Relaxed crystal structures

LaCu2Al10 (Fmmm), relaxed in r2SCAN:
{"group": "Fmmm", "cell": {"a": 5.152, "b": 12.469, "c": 13.561}, "sites": [["La", "4a", 0, 0, 0], ["Cu", "8d", 0.25, 0, 0.25], ["Al", "8e", 0.25, 0.25, 0], ["Al", "16m", 0, 0.1095, 0.379], ["Al", "16m", 0, 0.173, 0.1805]]}

Zr4CuAl7 (P-3m1), relaxed in r2SCAN:
{"group": "P-3m1", "cell": {"a": 5.294, "c": 8.533}, "sites": [["Zr", "2d", "1/3", "2/3", 0.0686], ["Zr", "2d", "1/3", "2/3", 0.4336], ["Cu", "1a", 0, 0, 0], ["Al", "1b", 0, 0, 0.5], ["Al", "6i", 0.8304, 0.1696, 0.2392]]}

Zr4CuAl7 (R-3m), relaxed in r2SCAN:
{"group": "R-3m", "cell": {"a": 5.304, "c": 25.476}, "sites": [["Zr", "6c", 0, 0, 0.1871], ["Zr", "6c", 0, 0, 0.3119], ["Cu", "3a", 0, 0, 0], ["Al", "3b", 0, 0, 0.5], ["Al", "18h", 0.5012, 0.4988, 0.2533]]}

Ti5CuAl4 (P4/m), relaxed in r2SCAN:
{"group": "P4/m", "cell": {"a": 6.153, "c": 4.16}, "sites": [["Cu", "1a", 0, 0, 0], ["Al", "4j", 0.3896, 0.1962, 0], ["Ti", "1d", 0.5, 0.5, 0.5], ["Ti", "4k", 0.0974, 0.2963, 0.5]]}

Ti5CuAl4 (P4/m), no spin, relaxed in r2SCAN:
{"group": "P4/m", "cell": {"a": 6.194, "c": 4.073}, "sites": [["Cu", "1a", 0, 0, 0], ["Al", "4j", 0.3908, 0.1976, 0], ["Ti", "1d", 0.5, 0.5, 0.5], ["Ti", "4k", 0.0982, 0.2992, 0.5]]}

Ti2CuAl3 (R-3m), relaxed in r2SCAN:
{"group": "R-3m", "cell": {"a": 5.152, "c": 11.84}, "sites": [["Ti", "6c", 0, 0, 0.379], ["Cu", "3a", 0, 0, 0], ["Al", "9d", 0.5, 0, 0.5]]}

Ti5CuAl3 (P63/mcm), relaxed in r2SCAN:
{"group": "P6_3/mcm", "cell": {"a": 7.852, "c": 5.383}, "sites": [["Ti", "4d", "1/3", "2/3", 0], ["Ti", "6g", 0.3016, 0, 0.25], ["Al", "6g", 0.6393, 0, 0.25], ["Cu", "2b", 0, 0, 0]]}

Zr4CuAl7 (P2/m), relaxed in r2SCAN:
{"group": "P2/m", "cell": {"a": 5.244, "b": 5.297, "c": 7.446, "beta": 91.08}, "sites": [["Cu", "1a", 0, 0, 0], ["Al", "1d", 0.5, 0, 0], ["Al", "1h", 0.5, 0.5, 0.5], ["Al", "1f", 0, 0.5, 0.5], ["Al", "4o", 0.2368, 0.2473, 0.2413], ["Zr", "2m", 0.7474, 0, 0.3761], ["Zr", "2n", 0.2549, 0.5, 0.8736]]}

Ti7CuAl4 (Pm), relaxed in r2SCAN:
{"group": "Pm", "cell": {"a": 8.865, "b": 4.547, "c": 4.796, "beta": 90.83}, "sites": [["Ti", "1a", 0, 0, 0.333], ["Ti", "1a", 0.3435, 0, 0.3261], ["Ti", "1a", 0.6639, 0, 0.3436], ["Ti", "1a", 0.1671, 0, 0.8303], ["Al", "1a", 0.4996, 0, 0.8419], ["Al", "1a", 0.8352, 0, 0.8443], ["Ti", "1b", -0.0048, 0.5, 0.7106], ["Ti", "1b", 0.3346, 0.5, 0.7185], ["Ti", "1b", 0.6615, 0.5, 0.6948], ["Al", "1b", 0.1695, 0.5, 0.2071], ["Cu", "1b", 0.5087, 0.5, 0.1807], ["Al", "1b", 0.8261, 0.5, 0.1945]]}

Sc4CuAl7 (R-3m), relaxed in r2SCAN:
{"group": "R-3m", "cell": {"a": 5.348, "c": 25.465}, "sites": [["Sc", "6c", 0, 0, 0.1876], ["Sc", "6c", 0, 0, 0.3122], ["Cu", "3a", 0, 0, 0], ["Al", "3b", 0, 0, 0.5], ["Al", "18h", 0.5015, 0.4985, 0.2529]]}
